Relaxed crystal structures

Sr2MnGe2OS6 (P-421m), relaxed in r2SCAN:
{"group": "P-42_1m", "cell": {"a": 9.543, "c": 6.215}, "sites": [["Sr", "4e", 0.1577, 0.6577, 0.4956], ["Mn", "2a", 0, 0, 0], ["Ge", "4e", 0.3748, 0.8748, 0.0851], ["O", "2c", 0, 0.5, 0.7969], ["S", "4e", 0.3662, 0.8662, 0.7391], ["S", "8f", 0.062, 0.1795, 0.7483]]}

Sr8CdMn3Ge8O4S24 (I-4), relaxed in r2SCAN:
{"group": "I-4", "cell": {"a": 13.541, "c": 12.447}, "sites": [["Sr", "8g", 0.0921, 0.2506, 0.2482], ["Sr", "8g", 0.0932, 0.2517, 0.7453], ["Cd", "2a", 0, 0, 0], ["Mn", "2b", 0, 0, 0.5], ["Mn", "4f", 0, 0.5, 0.5008], ["Ge", "8g", 0.1248, 0.7505, 0.543], ["Ge", "8g", 0.1256, 0.7487, 0.0441], ["O", "8g", 0.2475, 0.2493, 0.3977], ["S", "8g", 0.0579, 0.8789, 0.6259], ["S", "8g", 0.059, 0.6194, 0.1255], ["S", "8g", 0.0594, 0.621, 0.6258], ["S", "8g", 0.0616, 0.8753, 0.132], ["S", "8g", 0.1157, 0.752, 0.8713], ["S", "8g", 0.1169, 0.7499, 0.3703]]}

Sr8BeMn3Ge8O4S24 (I-4), relaxed in r2SCAN:
{"group": "I-4", "cell": {"a": 13.373, "c": 12.435}, "sites": [["Sr", "8g", 0.0897, 0.2463, 0.248], ["Sr", "8g", 0.0931, 0.2495, 0.7533], ["Be", "2a", 0, 0, 0], ["Mn", "2b", 0, 0, 0.5], ["Mn", "4f", 0, 0.5, 0.5029], ["Ge", "8g", 0.1218, 0.7561, 0.9628], ["Ge", "8g", 0.1256, 0.7479, 0.4594], ["O", "8g", 0.2419, 0.2475, 0.0978], ["S", "8g", 0.0511, 0.8895, 0.8876], ["S", "8g", 0.0571, 0.62, 0.3749], ["S", "8g", 0.0582, 0.6259, 0.8756], ["S", "8g", 0.0619, 0.8795, 0.3759], ["S", "8g", 0.1148, 0.7494, 0.6325], ["S", "8g", 0.1172, 0.7471, 0.1352]]}

BaSr7Mn4Ge8O4S24 (Cm), relaxed in r2SCAN:
{"group": "Cm", "cell": {"a": 18.429, "b": 13.493, "c": 12.484, "beta": 132.48}, "sites": [["Ba", "2a", 0, 0, 0], ["Sr", "2a", 0.0015, 0, 0.5018], ["Sr", "2a", 0.3181, 0, 0.3213], ["Sr", "2a", 0.318, 0, 0.8206], ["Sr", "4b", 0.1562, 0.3419, 0.6625], ["Sr", "4b", 0.1599, 0.3427, 0.1666], ["Mn", "4b", 0.408, 0.2493, 0.1626], ["Mn", "4b", 0.4101, 0.2492, 0.6632], ["Ge", "2a", 0.532, 0, 0.3282], ["Ge", "2a", 0.5342, 0, 0.8315], ["Ge", "2a", 0.7798, 0, 0.5734], ["Ge", "2a", 0.7826, 0, 0.0793], ["Ge", "4b", 0.1615, 0.1256, 0.3764], ["Ge", "4b", 0.1626, 0.1256, 0.8736], ["O", "2a", 0.1618, 0, 0.3192], ["O", "2a", 0.1646, 0, 0.818], ["O", "2a", 0.6562, 0, 0.5102], ["O", "2a", 0.6585, 0, 0.0147], ["S", "2a", 0.5244, 0, 0.1483], ["S", "2a", 0.5243, 0, 0.6493], ["S", "2a", 0.7877, 0, 0.9121], ["S", "2a", 0.7913, 0, 0.4126], ["S", "4b", 0.0314, 0.1886, 0.6619], ["S", "4b", 0.0343, 0.196, 0.1684], ["S", "4b", 0.1604, 0.1334, 0.5476], ["S", "4b", 0.1655, 0.1361, 0.0486], ["S", "4b", 0.2892, 0.1907, 0.4184], ["S", "4b", 0.2892, 0.1934, 0.9157], ["S", "4b", 0.3425, 0.3686, 0.7175], ["S", "4b", 0.3501, 0.3714, 0.229], ["S", "4b", 0.4665, 0.129, 0.3467], ["S", "4b", 0.4688, 0.1297, 0.8489]]}

Sr8Mn4SnGe7O4S24 (Cm), relaxed in r2SCAN:
{"group": "Cm", "cell": {"a": 18.405, "b": 13.523, "c": 12.483, "beta": 132.6}, "sites": [["Sr", "2a", 0, 0, 0], ["Sr", "2a", 0.0007, 0, 0.5083], ["Sr", "2a", 0.3131, 0, 0.3145], ["Sr", "2a", 0.3162, 0, 0.8172], ["Sr", "4b", 0.1541, 0.3423, 0.652], ["Sr", "4b", 0.1583, 0.3411, 0.1593], ["Mn", "4b", 0.407, 0.2491, 0.66], ["Mn", "4b", 0.4092, 0.2473, 0.159], ["Sn", "2a", 0.7861, 0, 0.9978], ["Ge", "2a", 0.5275, 0, 0.7313], ["Ge", "2a", 0.5328, 0, 0.2408], ["Ge", "2a", 0.7822, 0, 0.4931], ["Ge", "4b", 0.157, 0.1247, 0.4495], ["Ge", "4b", 0.1576, 0.1253, 0.9496], ["O", "2a", 0.1573, 0, 0.0079], ["O", "2a", 0.1583, 0, 0.5096], ["O", "2a", 0.6499, 0, 0.7917], ["O", "2a", 0.6581, 0, 0.3092], ["S", "2a", 0.522, 0, 0.402], ["S", "2a", 0.5249, 0, 0.9017], ["S", "2a", 0.7892, 0, 0.6725], ["S", "2a", 0.793, 0, 0.1908], ["S", "4b", 0.0271, 0.1892, 0.4023], ["S", "4b", 0.0294, 0.1917, 0.9051], ["S", "4b", 0.1565, 0.1333, 0.2766], ["S", "4b", 0.158, 0.1336, 0.7777], ["S", "4b", 0.2845, 0.1916, 0.661], ["S", "4b", 0.2863, 0.1916, 0.1608], ["S", "4b", 0.3488, 0.3708, 0.4779], ["S", "4b", 0.3524, 0.3621, 0.9697], ["S", "4b", 0.461, 0.13, 0.5845], ["S", "4b", 0.4674, 0.128, 0.0912]]}

Ba2MnGe2OS6 (P-421m), relaxed in r2SCAN:
{"group": "P-42_1m", "cell": {"a": 9.769, "c": 6.457}, "sites": [["Ba", "4e", 0.1604, 0.6604, 0.4948], ["Mn", "2a", 0, 0, 0], ["Ge", "4e", 0.3769, 0.8769, 0.0733], ["O", "2c", 0, 0.5, 0.819], ["S", "4e", 0.3665, 0.8665, 0.7404], ["S", "8f", 0.061, 0.1841, 0.7692]]}

Sr8ZnMn3Ge8O4S24 (I-4), relaxed in r2SCAN:
{"group": "I-4", "cell": {"a": 13.461, "c": 12.426}, "sites": [["Sr", "8g", 0.0914, 0.2491, 0.2509], ["Sr", "8g", 0.0929, 0.2498, 0.7526], ["Zn", "2a", 0, 0, 0], ["Mn", "2b", 0, 0, 0.5], ["Mn", "4f", 0, 0.5, 0.5014], ["Ge", "8g", 0.1238, 0.7517, 0.959], ["Ge", "8g", 0.1251, 0.7495, 0.4582], ["O", "8g", 0.2478, 0.2492, 0.1004], ["S", "8g", 0.0565, 0.8819, 0.8776], ["S", "8g", 0.0583, 0.6206, 0.3748], ["S", "8g", 0.0586, 0.6223, 0.8743], ["S", "8g", 0.0597, 0.8793, 0.3747], ["S", "8g", 0.1164, 0.7491, 0.1319], ["S", "8g", 0.1159, 0.7501, 0.6314]]}

Sr8MgMn3Ge8O4S24 (I-4), relaxed in r2SCAN:
{"group": "I-4", "cell": {"a": 13.503, "c": 12.444}, "sites": [["Sr", "8g", 0.092, 0.2502, 0.248], ["Sr", "8g", 0.0927, 0.2504, 0.7469], ["Mg", "2a", 0, 0, 0], ["Mn", "2b", 0, 0, 0.5], ["Mn", "4f", 0, 0.5, 0.5002], ["Ge", "8g", 0.1249, 0.75, 0.043], ["Ge", "8g", 0.1249, 0.75, 0.5426], ["O", "8g", 0.2497, 0.2499, 0.3982], ["S", "8g", 0.0588, 0.6205, 0.1255], ["S", "8g", 0.0589, 0.6208, 0.6258], ["S", "8g", 0.0595, 0.8784, 0.1276], ["S", "8g", 0.0586, 0.879, 0.6256], ["S", "8g", 0.1159, 0.751, 0.8701], ["S", "8g", 0.1166, 0.7497, 0.3698]]}

Sr8Mn4Ge7SiO4S24 (Cm), relaxed in r2SCAN:
{"group": "Cm", "cell": {"a": 18.305, "b": 13.499, "c": 12.421, "beta": 132.68}, "sites": [["Sr", "2a", 0, 0, 0], ["Sr", "2a", 0.0004, 0, 0.4957], ["Sr", "2a", 0.316, 0, 0.3118], ["Sr", "2a", 0.3179, 0, 0.815], ["Sr", "4b", 0.1594, 0.343, 0.6626], ["Sr", "4b", 0.1611, 0.3411, 0.1643], ["Mn", "4b", 0.4079, 0.2517, 0.1583], ["Mn", "4b", 0.4099, 0.2502, 0.6603], ["Ge", "2a", 0.5339, 0, 0.3256], ["Ge", "2a", 0.5351, 0, 0.8243], ["Ge", "2a", 0.7848, 0, 0.5775], ["Ge", "4b", 0.1593, 0.1251, 0.3668], ["Ge", "4b", 0.159, 0.125, 0.8659], ["Si", "2a", 0.7796, 0, 0.0734], ["O", "2a", 0.1583, 0, 0.3067], ["O", "2a", 0.1593, 0, 0.8073], ["O", "2a", 0.6592, 0, 0.5106], ["O", "2a", 0.6636, 0, 0.0066], ["S", "2a", 0.5242, 0, 0.6408], ["S", "2a", 0.5266, 0, 0.1449], ["S", "2a", 0.7916, 0, 0.9187], ["S", "2a", 0.7937, 0, 0.4133], ["S", "4b", 0.0296, 0.1909, 0.6529], ["S", "4b", 0.0302, 0.1919, 0.1545], ["S", "4b", 0.1584, 0.1337, 0.0385], ["S", "4b", 0.1596, 0.1338, 0.5402], ["S", "4b", 0.2894, 0.1903, 0.4139], ["S", "4b", 0.2887, 0.1909, 0.9124], ["S", "4b", 0.3474, 0.3757, 0.2188], ["S", "4b", 0.3507, 0.3708, 0.727], ["S", "4b", 0.4677, 0.1295, 0.3423], ["S", "4b", 0.4712, 0.1288, 0.8457]]}

Sr7CaMn4Ge8O4S24 (Cm), relaxed in r2SCAN:
{"group": "Cm", "cell": {"a": 18.263, "b": 13.493, "c": 12.389, "beta": 132.65}, "sites": [["Sr", "2a", 0, 0, 0], ["Sr", "2a", 0.0003, 0, 0.5005], ["Sr", "2a", 0.315, 0, 0.8158], ["Sr", "4b", 0.1549, 0.3425, 0.6603], ["Sr", "4b", 0.158, 0.3417, 0.1629], ["Ca", "2a", 0.3138, 0, 0.3128], ["Mn", "4b", 0.4052, 0.2487, 0.6571], ["Mn", "4b", 0.4073, 0.2488, 0.1609], ["Ge", "2a", 0.5285, 0, 0.3257], ["Ge", "2a", 0.531, 0, 0.8257], ["Ge", "2a", 0.7805, 0, 0.5758], ["Ge", "2a", 0.7825, 0, 0.077], ["Ge", "4b", 0.1576, 0.1247, 0.3657], ["Ge", "4b", 0.1587, 0.1248, 0.8699], ["O", "2a", 0.1546, 0, 0.3029], ["O", "2a", 0.1593, 0, 0.8103], ["O", "2a", 0.6547, 0, 0.51], ["O", "2a", 0.6569, 0, 0.0105], ["S", "2a", 0.5201, 0, 0.6413], ["S", "2a", 0.5221, 0, 0.1458], ["S", "2a", 0.7899, 0, 0.4116], ["S", "2a", 0.7902, 0, 0.9112], ["S", "4b", 0.0279, 0.1901, 0.6567], ["S", "4b", 0.0282, 0.193, 0.1548], ["S", "4b", 0.1579, 0.1341, 0.5396], ["S", "4b", 0.1617, 0.1316, 0.0466], ["S", "4b", 0.2866, 0.1925, 0.9126], ["S", "4b", 0.2892, 0.1849, 0.4118], ["S", "4b", 0.347, 0.3704, 0.7248], ["S", "4b", 0.3492, 0.3712, 0.2274], ["S", "4b", 0.4596, 0.1272, 0.3419], ["S", "4b", 0.466, 0.1296, 0.8449]]}
